Relaxed structures: amorphous SiO2/HfO2 with an oxide layer of 75% Te and 25% B

Each slab has the added oxide between SiO2 below and HfO2 above. Learned potentials melted, quenched and relaxed it. DFT then relaxed only its middle, for up to 12 steps.

A slab (B2Hf24O111Si24Te6), relaxed in r2SCAN:
167
Lattice="10.5 0 0 0 10.5 0 0 0 30" pbc="T T F"
O 10.183 8.895 5.31
O 0.717 1.18 5.533
O 9.416 6.224 5.581
O 10.373 3.712 5.659
O 7.665 4.291 5.93
O 4.187 0.811 6.028
Si 0.645 10.102 6.005
O 5.076 3.48 6.073
Si 9.2 7.764 6.076
O 7.568 8.087 6.129
O 2.51 2.918 6.209
Si 9.216 4.729 6.234
O 2.205 9.547 6.161
Si 0.905 2.618 6.335
O 4.89 8.663 6.483
Si 3.995 2.358 6.602
O 5.842 6.102 6.64
Si 6.223 4.49 6.678
Si 3.746 9.859 6.701
Si 6.169 7.696 6.938
O 10.27 10.38 7.338
O 9.73 7.758 7.61
O 9.373 4.705 7.865
O 0.59 2.769 7.955
O 4.166 2.169 8.222
O 6.368 3.982 8.206
O 3.679 10.112 8.321
Si 9.988 9.17 8.352
O 6.127 0.39 8.503
O 6.428 7.874 8.562
Si 10.389 3.931 8.877
Si 4.596 0.791 8.984
O 0.977 9.071 8.972
O 8.571 9.499 9.029
Si 7.482 0.145 9.413
O 8.36 1.507 9.42
O 0.968 5.008 9.481
Si 6.298 4.27 9.801
O 6.39 5.826 10.139
Si 6.289 7.412 10.085
O 9.92 3.325 10.274
O 3.127 6.058 10.357
O 4.962 3.696 10.463
O 4.279 0.717 10.554
O 4.863 7.98 10.584
Si 1.061 9.228 10.583
Si 8.611 2.492 10.657
O 7.438 3.573 10.702
Si 1.967 4.966 10.738
O 6.972 10.465 10.907
O 2.563 3.468 11.029
O 2.439 8.589 11.012
O 1.032 0.267 11.113
O 7.306 8.048 11.142
Si 3.498 7.421 11.166
O 10.302 8.495 11.351
Si 4.037 3.445 11.743
O 8.92 1.827 12.112
Si 4.369 0.6 12.175
Si 6.918 9.343 12.156
O 1.548 5.46 12.267
O 4.568 2.169 12.592
Si 1.359 0.466 12.709
O 5.516 10.122 12.749
O 3.548 7.126 12.763
Si 9.771 8.919 12.842
O 2.952 0.215 12.883
O 3.995 4.593 12.901
O 8.374 9.726 12.881
Si 2.863 5.744 13.247
O 0.901 1.911 13.262
O 6.531 8.101 13.453
O 0.496 9.789 13.483
Te 9.594 2.69 13.68
O 9.467 7.578 13.766
O 7.555 3.134 13.897
Te 7.71 6.987 14.345
O 2.555 5.736 14.815
O 9.376 1.381 14.984
Te 6.266 3.16 15.25
Te 2.746 3.928 15.794
Te 6.725 9.98 15.835
O 7.547 7.919 15.942
O 6.552 1.503 16.093
O 7.269 4.263 16.384
O 3.559 2.035 16.562
O 4.173 4.591 16.822
Hf 9.949 1.023 16.917
O 1.279 4.473 16.858
O 1.297 1.592 17.025
O 0.35 9.528 17.028
O 5.32 9.51 16.976
Te 1.397 8.013 17.057
O 8.141 10.185 17.106
B 2.617 1.488 17.327
O 9.206 2.733 17.699
O 2.865 8.486 18.188
Hf 7.85 4.028 18.343
O 0.486 7.016 18.38
O 2.976 0.782 18.529
O 6.02 2.967 18.593
O 2.703 3.327 18.835
O 6.257 5.527 18.804
O 2.841 5.801 18.844
Hf 4.421 9.818 18.805
O 9.674 0.631 18.907
Hf 4.487 4.388 18.91
Hf 1.103 4.685 18.86
O 9.509 5.129 18.971
O 6.279 0.159 19.099
Hf 8.166 9.835 19.177
O 7.77 7.911 19.448
O 4.721 8.201 19.985
O 9.934 8.95 20.121
O 7.941 2.999 20.225
Hf 9.643 6.829 20.185
Hf 6.157 1.833 20.286
Hf 2.74 1.939 20.299
O 0.797 3.037 20.268
Hf 6.28 6.807 20.299
Hf 2.887 7.15 20.276
Hf 9.643 1.958 20.382
B 0.657 9.524 20.412
O 1.71 8.72 20.498
O 4.459 3.016 20.56
O 4.32 0.479 20.701
O 0.977 5.922 20.732
O 0.852 0.378 20.792
O 4.486 5.749 20.793
O 8.004 0.497 20.872
O 7.993 5.872 20.922
O 2.72 1.728 22.467
O 6.22 1.725 22.467
O 9.726 1.73 22.468
O 2.719 6.977 22.465
O 6.223 6.974 22.463
O 9.731 6.979 22.466
O 2.717 4.45 22.663
O 6.219 4.447 22.66
O 9.72 4.45 22.66
O 2.721 9.7 22.666
O 6.22 9.697 22.66
O 9.722 9.7 22.665
Hf 0.969 5.567 22.949
Hf 4.468 5.562 22.945
Hf 7.969 5.562 22.948
Hf 0.971 0.315 22.953
Hf 4.47 0.314 22.952
Hf 7.97 0.312 22.952
Hf 6.22 8.224 24.05
Hf 2.716 2.977 24.052
Hf 6.217 2.976 24.052
Hf 9.72 2.979 24.052
Hf 2.721 8.226 24.052
Hf 9.723 8.228 24.054
O 0.97 1.685 24.425
O 4.468 1.68 24.425
O 7.966 1.681 24.423
O 0.97 6.933 24.426
O 4.471 6.929 24.419
O 7.971 6.931 24.419
O 0.966 4.128 24.478
O 4.468 4.122 24.473
O 7.968 4.123 24.474
O 0.972 9.376 24.482
O 4.472 9.37 24.477
O 7.969 9.372 24.478

A slab (B2Hf24O111Si24Te6), relaxed in r2SCAN:
167
Lattice="10.5 0 0 0 10.5 0 0 0 30" pbc="T T F"
O 1.71 0.561 5.305
O 2.025 3.406 5.432
O 8.828 3.955 5.744
O 2.77 6.049 5.695
O 9.518 6.581 5.685
O 4.935 7.755 5.808
O 2.35 8.626 5.813
O 10.242 9.147 5.779
Si 1.447 2 6.026
O 10.325 1.927 6.149
Si 1.227 9.735 6.148
O 7.623 1.511 6.253
Si 3.375 7.465 6.263
Si 2.111 4.739 6.409
O 7.717 8.217 6.359
Si 8.882 2.516 6.521
Si 9.522 5.212 6.527
Si 9.323 7.994 6.467
Si 6.15 8.318 6.779
O 0.576 4.932 6.907
O 5.924 9.937 6.872
Si 6.875 0.625 7.42
O 2.175 1.933 7.483
O 3.033 4.495 7.704
O 1.116 10.161 7.738
O 8.635 5.38 7.895
O 3.365 7.484 7.888
O 9.944 7.774 7.973
O 8.842 2.826 8.118
O 5.944 7.46 8.159
O 8.086 10.448 8.265
O 5.98 1.523 8.412
Si 1.67 0.915 8.635
Si 8.258 4.146 8.87
Si 4.543 7.228 8.978
O 6.67 3.954 9.093
Si 3.411 4.446 9.254
Si 5.782 2.673 9.537
O 4.369 5.716 9.529
Si 10.178 8.084 9.536
O 4.244 3.106 9.579
O 2.767 0.486 9.797
O 0.65 1.514 9.77
Si 8.37 10.362 9.834
O 9.754 9.588 9.937
O 2.098 4.388 10.201
O 1.188 8.044 10.179
O 8.95 4.306 10.308
O 4.46 8.139 10.294
O 9.217 7.156 10.46
O 7.143 9.559 10.545
O 8.533 1.269 10.599
Si 1.696 1.002 10.968
O 6.18 2.224 11.052
Si 1.844 3.866 11.727
Si 1.328 8.616 11.726
Si 7.564 1.777 11.791
O 2.156 2.261 11.86
Si 9.217 4.281 11.902
Si 4.307 7.925 11.893
O 1.2 10.246 11.85
O 0.302 4.069 12.141
Si 9.172 7.256 12.095
Si 6.946 9.414 12.158
O 2.795 8.308 12.327
O 4.522 6.409 12.394
O 8.298 3.045 12.506
O 5.449 8.909 12.533
O 8.847 5.732 12.559
O 0.129 7.871 12.556
O 8.031 8.294 12.64
O 7.219 0.454 12.726
O 2.849 4.696 12.671
B 4.014 5.311 13.046
O 4.747 4.775 14.069
Te 5.32 1.972 14.949
O 4.167 0.484 15.283
O 9.335 5.167 15.677
O 2.991 5.883 15.78
O 6.843 1.651 15.856
Te 4.702 5.119 16.035
O 4.484 3.213 16.235
O 1.759 1.306 16.334
Te 2.924 10.283 16.655
O 9.959 1.581 16.821
B 0.628 0.924 17.071
Te 9.214 6.142 17.185
Te 2.371 6.487 17.75
Te 8.326 1.672 17.853
O 0.837 5.384 17.913
O 0.852 10.363 17.898
O 7.775 10.429 17.936
O 4.071 0.186 17.993
O 7.81 5.217 17.98
O 3.893 5.295 17.99
O 9.212 1.258 19.579
O 2.44 6.38 19.72
O 2.47 9.013 19.74
O 5.945 3.769 19.775
O 9.447 3.832 19.804
O 9.484 6.355 19.805
O 5.888 9.016 19.788
O 2.419 1.04 19.946
O 5.96 1.026 19.869
O 2.416 3.888 19.912
O 5.909 6.254 19.895
O 9.463 9.182 19.895
Hf 7.645 4.998 20.112
Hf 7.59 10.133 20.105
Hf 0.789 10.169 20.083
Hf 4.205 10.274 20.111
Hf 0.627 4.918 20.199
Hf 4.272 4.899 20.175
Hf 5.953 2.359 21.349
Hf 5.911 7.63 21.339
Hf 9.448 7.677 21.336
Hf 2.43 2.412 21.366
Hf 9.395 2.4 21.358
Hf 2.474 7.678 21.373
O 4.219 3.477 21.619
O 7.678 3.503 21.581
O 0.75 8.744 21.591
O 7.657 8.704 21.577
O 4.174 8.775 21.604
O 0.528 0.943 21.701
O 0.64 3.482 21.654
O 7.74 0.934 21.763
O 4.206 0.971 21.8
O 0.735 6.207 21.771
O 4.113 6.203 21.771
O 7.721 6.209 21.775
O 2.426 2.096 23.466
O 5.926 2.103 23.471
O 9.42 2.1 23.46
O 2.434 7.345 23.461
O 9.425 7.346 23.456
O 5.941 7.351 23.465
O 2.431 4.817 23.662
O 5.93 4.824 23.668
O 9.43 4.818 23.658
O 2.433 10.069 23.653
O 5.931 10.073 23.66
O 9.427 10.072 23.65
Hf 0.679 0.685 23.939
Hf 7.679 0.692 23.945
Hf 0.68 5.931 23.943
Hf 7.683 5.939 23.947
Hf 4.181 0.688 23.952
Hf 4.181 5.936 23.95
Hf 9.426 3.347 25.049
Hf 2.432 8.598 25.044
Hf 5.936 8.601 25.05
Hf 9.431 8.6 25.04
Hf 2.427 3.346 25.053
Hf 5.928 3.353 25.058
O 0.671 2.051 25.415
O 4.174 2.054 25.427
O 7.679 2.058 25.423
O 0.68 7.303 25.409
O 4.186 7.304 25.42
O 7.691 7.307 25.422
O 0.678 4.494 25.477
O 4.175 4.497 25.482
O 7.68 4.502 25.478
O 0.682 9.745 25.464
O 4.181 9.745 25.474
O 7.684 9.751 25.472

A slab (B2Hf24O111Si24Te6), relaxed in r2SCAN:
167
Lattice="10.5 0 0 0 10.5 0 0 0 30" pbc="T T F"
O 8.546 9.016 5.221
O 9.991 1.163 5.418
O 8.214 6.169 5.451
O 1.482 3.083 5.847
O 9.409 3.753 5.864
O 6.736 4.058 6.047
Si 7.879 7.685 5.985
Si 9.007 10.452 5.973
O 2.165 5.665 6.13
O 6.249 7.796 6.14
O 7.59 0.715 6.19
Si 10.462 2.546 6.208
Si 8.198 4.75 6.294
O 3.49 7.952 6.434
O 4.088 3.887 6.468
Si 2.477 4.132 6.615
O 5.176 10.099 6.656
Si 4.969 8.501 6.878
Si 2.273 7.023 7.029
Si 5.566 3.624 7.096
O 0.841 7.789 7.078
Si 6.334 0.602 7.208
O 9.816 9.944 7.298
O 5.664 2.043 7.408
O 8.616 7.689 7.423
O 10.492 2.224 7.79
Si 10.016 8.405 7.799
O 8.33 4.993 7.911
O 2.137 4.033 8.2
O 5.89 4.426 8.495
O 4.992 8.235 8.467
O 6.987 0.029 8.573
O 2.608 6.528 8.553
Si 7.31 4.896 9.175
Si 10.484 1.575 9.252
Si 2.404 5.132 9.341
O 10.436 8.316 9.342
O 0.874 0.24 9.361
O 8.945 1.386 9.71
Si 4.146 8.429 9.884
O 2.568 8.909 9.851
Si 7.655 0.448 9.996
O 7.215 6.262 10.042
Si 1.011 9.309 10.079
O 8.006 3.848 10.224
O 3.65 4.541 10.169
O 0.745 2.555 10.262
O 1.15 5.152 10.386
O 4.162 6.991 10.629
O 8.248 9.685 10.776
O 6.522 1.164 10.919
O 4.907 9.407 10.947
Si 0.928 3.782 11.254
Si 7.555 6.58 11.617
O 0.343 9.329 11.577
O 5.074 3.169 11.736
Si 3.769 4.107 11.716
Si 8.482 3.889 11.788
O 8.855 7.494 11.812
Si 9.242 9.063 11.902
O 2.288 3.535 12.134
O 10.066 3.851 12.11
Si 6.238 2.138 12.166
Si 4.596 6.842 12.178
O 6.19 7.066 12.303
O 7.908 5.234 12.427
O 7.715 2.704 12.561
Si 4.634 9.52 12.591
O 3.498 0.172 12.7
O 4.106 5.385 12.672
O 3.969 8.062 13.027
O 8.907 9.624 13.367
O 6.018 9.662 13.416
O 5.723 1.639 13.614
Te 2.365 0.795 14.223
O 3.529 2.324 14.358
B 4.882 2.258 14.496
Hf 7.502 9.601 14.755
O 7.422 7.527 15.012
O 3.343 10.012 15.193
O 7.863 1.071 15.568
O 5.415 2.872 15.587
Te 5.768 7.291 15.923
Te 7.293 2.801 16.1
O 1.869 1.282 16.221
O 5.925 9.117 16.314
O 9.132 9.496 16.394
Te 3.098 0.167 17.163
O 9.255 2.624 17.41
O 6.443 6.361 17.41
O 1.917 9.274 17.495
O 6.738 1.957 17.648
Te 8.873 7.808 17.604
Hf 8.785 0.556 17.722
O 7.783 9.213 18.342
B 9.29 3.512 18.468
O 10.287 8.062 18.872
O 10.261 0.339 18.997
O 10.354 4.039 19.083
O 2.556 0.546 19.225
O 8.082 3.828 19.162
O 2.795 4.51 19.256
O 8.172 6.942 19.274
O 5.259 0.705 19.438
O 5.48 4.18 19.421
O 5.443 7.819 19.496
Hf 1.289 9.451 19.518
O 7.846 0.798 19.585
Te 1.482 5.816 19.585
O 2.464 7.609 19.555
Hf 6.365 5.975 19.659
Hf 6.443 2.425 19.756
Hf 6.363 9.595 19.871
Hf 3.706 0.8 20.925
Hf 3.869 4.098 20.943
Hf 9.323 0.654 20.995
Hf 9.234 4.047 20.983
O 10.298 5.914 21.023
Hf 9.174 7.6 20.963
Hf 3.918 7.774 20.994
O 4.901 5.97 21.12
O 10.316 9.326 21.104
O 5.023 2.422 21.2
O 10.224 2.353 21.188
O 7.727 9.273 21.331
O 2.431 9.484 21.322
O 4.943 9.514 21.315
O 2.562 2.458 21.412
O 7.676 2.557 21.403
O 2.368 5.83 21.361
O 7.651 5.85 21.351
O 3.572 0.657 23.039
O 8.825 0.659 23.048
O 3.571 4.161 23.041
O 8.821 4.162 23.048
O 3.573 7.659 23.04
O 8.824 7.658 23.047
O 1.045 0.664 23.239
O 6.297 0.666 23.239
O 1.043 4.163 23.236
O 6.296 4.165 23.239
O 1.046 7.663 23.238
O 6.297 7.665 23.241
Hf 2.159 2.415 23.524
Hf 7.411 2.415 23.531
Hf 2.16 5.913 23.524
Hf 7.412 5.914 23.533
Hf 2.161 9.413 23.525
Hf 7.412 9.415 23.532
Hf 4.824 0.663 24.625
Hf 10.076 0.663 24.631
Hf 4.824 4.163 24.625
Hf 10.076 4.163 24.63
Hf 4.824 7.663 24.626
Hf 10.076 7.663 24.63
O 3.529 2.412 24.995
O 8.781 2.415 25.004
O 3.531 5.915 24.996
O 8.782 5.915 25.006
O 3.531 9.411 24.997
O 8.783 9.411 25.005
O 0.722 2.414 25.052
O 5.97 2.414 25.052
O 0.724 5.912 25.051
O 5.971 5.913 25.053
O 0.723 9.415 25.051
O 5.971 9.416 25.052

A slab (B2Hf24O111Si24Te6), relaxed in r2SCAN:
167
Lattice="10.5 0 0 0 10.5 0 0 0 30" pbc="T T F"
O 1.194 2.421 5.316
O 9.444 0.815 5.676
O 3.773 2.955 5.741
O 1.853 4.984 5.699
O 1.628 7.661 5.794
O 5.391 8.342 5.95
Si 2.246 3.444 6.034
O 3.962 6.274 6.02
O 7.312 9.922 5.975
O 5.031 0.62 6.09
Si 0.433 1.247 6.138
O 1.341 10.381 6.095
O 9.752 8.802 6.264
Si 2.404 6.354 6.389
O 6.418 5.698 6.521
Si 0.856 8.887 6.532
Si 8.786 10.09 6.527
Si 4.861 2.137 6.648
Si 5.823 9.786 6.563
O 6.269 3.005 6.66
Si 5.295 6.881 6.664
Si 6.443 4.4 7.513
O 0.125 1.775 7.641
O 2.088 3.343 7.633
O 2.34 6.485 8.018
O 1.108 8.76 8.13
O 8.699 10.322 8.143
O 4.353 1.982 8.199
O 5.719 9.681 8.192
O 5.27 7.155 8.265
O 5.158 4.375 8.509
O 7.704 4.504 8.544
Si 0.986 2.712 8.621
Si 1.553 7.498 9.031
Si 5.941 8.342 9.121
O 7.561 8.17 9.246
O 0.121 3.906 9.268
Si 4.502 3.145 9.378
O 0.317 6.619 9.534
Si 8.395 9.544 9.515
O 1.657 1.744 9.69
Si 7.849 4.598 10.167
O 3.389 3.906 10.315
Si 0.164 5.189 10.25
O 2.382 8.032 10.305
O 9.751 9.258 10.354
O 5.354 2.337 10.51
O 5.209 8.369 10.536
O 7.434 10.386 10.537
O 9.167 5.267 10.791
O 6.693 5.527 10.84
O 7.757 3.124 10.857
Si 1.666 1.295 11.226
O 2.65 0.016 11.292
O 1.291 4.973 11.361
Si 2.374 8.963 11.623
O 0.181 0.851 11.71
Si 6.432 2.647 11.674
Si 2.578 4.038 11.755
Si 10.126 9.84 11.822
O 2.138 2.513 12.126
Si 5.13 8.173 12.127
Si 7.283 10.35 12.159
O 0.888 8.923 12.345
Si 6.384 5.419 12.443
O 6.786 1.333 12.564
O 5.911 3.866 12.629
O 3.597 8.495 12.578
O 5.401 6.689 12.684
O 6.21 9.253 12.715
O 8.767 9.898 12.725
O 3.144 4.629 13.121
O 7.669 5.667 13.405
O 0.216 5.183 14.306
Te 10.292 7.085 14.407
O 1.728 6.972 14.658
B 7.86 5.444 14.766
Hf 2.127 4.864 14.897
O 1.344 2.926 15.04
Te 10.018 2.652 15.347
O 8.771 6.326 15.426
O 3.958 6.359 15.467
O 7.258 4.634 15.594
Te 3.195 8.155 15.608
Te 6.759 8.197 15.616
O 10.368 8.307 15.931
O 7.784 9.7 16.01
O 5.073 8.889 16.087
O 10.114 1.011 16.326
O 9.799 3.887 16.707
O 2.16 4.755 16.933
Hf 9.596 9.728 17.092
O 7.088 7.203 17.174
O 2.711 7.697 17.301
Hf 8.282 5.167 17.464
O 5.124 4.389 17.571
Hf 3.796 5.873 17.613
B 5.953 3.483 18.113
O 7.311 3.508 18.058
O 10.051 5.634 18.642
O 8.369 9.23 18.666
O 0.262 9.89 18.745
O 5.383 2.393 18.822
Hf 1.178 4.327 18.872
O 4.999 6.887 18.882
O 10.483 2.712 18.959
O 2.926 9.792 18.982
Te 6.813 0.799 19.249
O 7.666 5.983 19.211
O 5.773 9.668 19.165
O 2.753 5.649 19.336
Hf 6.863 7.81 19.311
Te 1.77 0.746 19.36
O 2.662 3.083 19.573
O 8.357 0.867 20.469
Hf 9.681 9.353 20.498
Hf 4.269 2.655 20.573
Hf 9.495 2.686 20.638
Hf 9.306 5.995 20.573
Hf 4.127 9.491 20.584
Hf 4.139 6.342 20.66
O 8.272 7.861 20.787
O 3.125 0.856 20.887
O 5.75 1.004 20.894
O 8.369 4.214 20.869
O 0.45 4.435 20.925
O 0.465 0.717 20.951
O 5.086 4.428 20.97
O 0.267 7.807 20.978
O 3.076 7.94 21.03
O 5.659 7.859 21.047
O 4.522 2.615 22.678
O 9.773 2.616 22.676
O 4.521 6.117 22.677
O 9.771 6.118 22.675
O 4.521 9.615 22.675
O 9.772 9.618 22.675
O 1.8 2.609 22.873
O 7.05 2.61 22.873
O 1.8 6.107 22.872
O 7.05 6.108 22.874
O 1.8 9.609 22.872
O 7.05 9.609 22.872
Hf 0.686 0.859 23.161
Hf 5.937 0.858 23.16
Hf 0.687 4.359 23.16
Hf 5.937 4.36 23.162
Hf 0.688 7.859 23.159
Hf 5.937 7.859 23.161
Hf 3.273 2.608 24.262
Hf 8.524 2.609 24.262
Hf 3.272 6.108 24.262
Hf 8.524 6.109 24.26
Hf 3.273 9.607 24.26
Hf 8.523 9.609 24.261
O 4.569 0.86 24.633
O 9.819 0.864 24.634
O 4.568 4.363 24.633
O 9.819 4.364 24.631
O 4.568 7.863 24.634
O 9.819 7.864 24.631
O 2.128 0.858 24.686
O 7.378 0.859 24.685
O 2.127 4.357 24.687
O 7.378 4.359 24.689
O 2.127 7.857 24.685
O 7.378 7.859 24.686

A slab (B2Hf24O111Si24Te6), relaxed in r2SCAN:
167
Lattice="10.5 0 0 0 10.5 0 0 0 30" pbc="T T F"
O 4.05 3.231 5.393
O 6.595 4.036 5.465
O 1.349 4.02 5.645
O 7.47 6.649 5.656
O 6.12 1.372 5.802
O 5.039 7.69 5.811
O 3.249 5.728 5.876
Si 5.555 2.891 5.978
O 6.96 9.418 6.013
Si 2.902 4.169 6.125
O 9.084 4.483 6.064
Si 7.578 5.099 6.23
Si 6.583 7.89 6.292
O 8.576 0.774 6.484
Si 0.034 3.964 6.63
Si 3.808 7.034 6.64
Si 7.029 0.372 6.739
O 2.605 8.134 6.749
O 0.008 2.388 7.018
O 0.534 10.145 6.982
Si 9.966 0.881 7.294
O 5.448 2.96 7.584
Si 1.488 8.949 7.635
O 2.979 3.756 7.717
O 0.316 5.029 7.821
O 6.995 5.216 7.765
O 6.71 7.757 7.917
O 4.504 6.445 8.014
O 0.514 7.755 8.191
O 6.599 0.377 8.363
Si 4.164 3.02 8.541
Si 6.077 6.374 8.483
O 2.411 9.719 8.721
O 9.461 0.794 8.824
Si 0.559 6.25 8.832
O 3.743 1.508 8.949
O 2.084 6.284 9.442
O 4.757 9.668 9.601
Si 3.415 0.066 9.661
Si 6.182 10.373 9.803
O 4.417 3.797 9.947
O 10.041 5.979 10.042
O 6.111 6.232 10.053
Si 9.734 0.908 10.428
O 0.497 1.939 10.622
O 7.138 9.373 10.628
O 6.028 1.222 10.703
Si 2.322 7.024 10.874
O 3.864 7.423 11.07
O 1.438 8.366 11.061
O 9.979 9.961 11.089
O 8.535 1.651 11.223
O 3.083 0.155 11.282
O 6.671 3.588 11.378
Si 5.077 3.905 11.416
Si 5.274 6.676 11.361
Si 10.402 5.939 11.626
Si 7.052 2.038 11.652
O 1.553 5.982 11.891
Si 0.124 8.768 11.961
O 4.801 5.331 12.076
Te 0.979 3.04 12.153
O 10.038 4.465 12.221
O 9.797 7.35 12.154
O 6.335 7.46 12.242
Si 6.715 9.023 12.184
O 4.369 2.928 12.519
O 5.314 9.793 12.474
Si 3.773 10.186 12.72
O 7.962 9.499 13.072
O 6.725 1.772 13.254
O 0.534 9.251 13.45
O 0.366 2.11 13.528
O 3.044 8.988 13.547
O 3.785 0.906 13.801
Te 5.095 2.29 14.183
Si 1.704 8.711 14.459
O 1.635 7.085 14.688
O 6.413 8.331 14.683
O 5.223 4.453 14.77
O 9.101 7.815 14.886
Te 1.283 5.244 15.026
Te 8.022 9.316 15.062
B 5.369 8.359 15.57
O 10.054 5.283 15.673
O 4.719 7.176 15.828
O 1.634 9.425 15.901
O 4.988 9.576 16.063
Te 5.277 5.395 16.406
O 2.171 4.996 16.603
O 7.185 5.418 16.617
Hf 8.947 6.741 16.604
O 6.255 0.949 16.944
O 7.649 8.349 16.89
B 5.589 10.289 17.094
O 0.099 7.578 17.362
Te 1.533 8.808 17.826
O 0.521 10.413 18.236
O 5.595 9.679 18.333
O 5.96 3.341 18.53
O 3.116 10.429 18.51
O 0.734 3.104 18.556
O 3.271 3.07 18.595
O 8.445 3.229 18.599
O 3.188 6.444 18.603
O 5.963 6.648 18.63
Hf 2.121 4.767 18.747
O 8.53 6.604 18.667
Hf 7.162 1.591 18.774
O 8.21 10.249 18.752
Hf 1.916 1.475 19.008
Hf 7.129 8.395 18.958
Hf 7.138 4.934 19.06
O 0.482 5.193 19.886
O 0.422 8.469 19.896
O 5.679 1.317 20.081
Hf 4.61 3.154 20.133
Hf 9.829 3.195 20.063
Hf 4.458 6.722 20.114
Hf 4.387 10.048 20.09
Hf 9.747 10.216 20.073
Hf 9.879 6.809 20.204
O 0.441 1.371 20.389
O 5.729 8.448 20.413
O 8.442 1.534 20.537
O 5.703 4.928 20.463
O 3.178 1.435 20.624
O 3.159 4.794 20.569
O 8.494 4.904 20.606
O 3.228 8.427 20.602
O 8.455 8.421 20.585
O 4.349 3.174 22.249
O 9.599 3.175 22.244
O 4.347 6.672 22.243
O 9.597 6.674 22.237
O 4.352 10.178 22.248
O 9.601 10.178 22.242
O 1.819 3.175 22.443
O 7.068 3.172 22.442
O 1.816 6.675 22.432
O 7.067 6.674 22.431
O 1.822 10.177 22.442
O 7.069 10.173 22.439
Hf 2.936 1.427 22.733
Hf 8.185 1.424 22.726
Hf 2.933 4.926 22.727
Hf 8.183 4.924 22.721
Hf 2.933 8.424 22.724
Hf 8.183 8.424 22.719
Hf 0.344 3.175 23.832
Hf 5.597 3.173 23.834
Hf 0.344 6.674 23.824
Hf 5.596 6.672 23.827
Hf 0.347 10.174 23.83
Hf 5.598 10.171 23.834
O 4.299 1.427 24.213
O 9.547 1.427 24.204
O 4.297 4.927 24.204
O 6.741 4.925 24.248
O 9.546 4.93 24.2
O 1.491 8.421 24.249
O 4.299 8.423 24.199
O 6.742 8.42 24.249
O 9.548 8.425 24.194
O 1.49 1.425 24.257
O 6.742 1.421 24.253
O 1.489 4.927 24.251
